Computed properties of Sr2AlGaSn2H2 (P3m1)

Sr2AlGaSn2H2 was built from BaAlSnH (P3m1; itself a constructed crystal) by making a 2 + 2 superlattice of Al and Ga (0001) planes (on the ordered crystal's own axes), then replacing Ba by Sr.

The geometry is from r2SCAN (VASP, 520 eV cutoff) under symmetry constraints. Single-point runs followed with the hybrid HSE06 (VASP). Values from PBEsol (VASP) follow a separate relaxation.

Computing times, on virtual CPUs of a shared Intel Xeon server
Method | k-points | One run
r2SCAN (VASP) | 9×9×2 | not given
r2SCAN (GPAW) | 9×9×2 | 7 min on 8 CPUs
PBEsol (VASP) | 9×9×2 | not given
DSH (VASP) | 5×5×1 | not given
HSE06 (VASP) | 5×5×1 | not given
One run is the wall time to compute the 16-atom cell from scratch, at fixed geometry with those k-points, plus any analysis of its bands, orbitals and charges, which differs between methods. One run of DSH (VASP) leaves out the run for its permittivity.

The crystal is trigonal (P3m1). Its primitive cell in POSCAR format:
Sr2AlGaSn2H2
1.0
0 2.2363 -3.8734
0 2.2363 3.8734
20.5632 0 0
H Ga Al Sn Sr
4 2 2 4 4
Direct
0.3333 0.6667 0.021
0.3333 0.6667 0.2709
0.3333 0.6667 0.5247
0.3333 0.6667 0.7748
0.3333 0.6667 0.1044
0.3333 0.6667 0.3542
0.3333 0.6667 0.6084
0.3333 0.6667 0.8586
0.6667 0.3333 0.14
0.6667 0.3333 0.39
0.6667 0.3333 0.6402
0.6667 0.3333 0.8902
0 0 0.0025
0 0 0.2526
0 0 0.5025
0 0 0.7525

At 0 K, the machine-learned potential MACE-MPA-0 finds no imaginary vibration in a supercell of 64 atoms.

Property | r2SCAN | HSE06 | PBEsol
Band gap (eV) | 0.76 | 0.92 | 0.51
Formation energy (eV/atom) | −0.553 | n/a | −0.499
Volume per atom (Å³) | 22.27 | n/a | 21.41
Harmonic-mean electron mass (m_e) | 0.263 | n/a | n/a
Harmonic-mean hole mass (m_e) | 0.13 | n/a | n/a

In r2SCAN the gap is indirect; the valence edge is mainly Sn p and Ga p.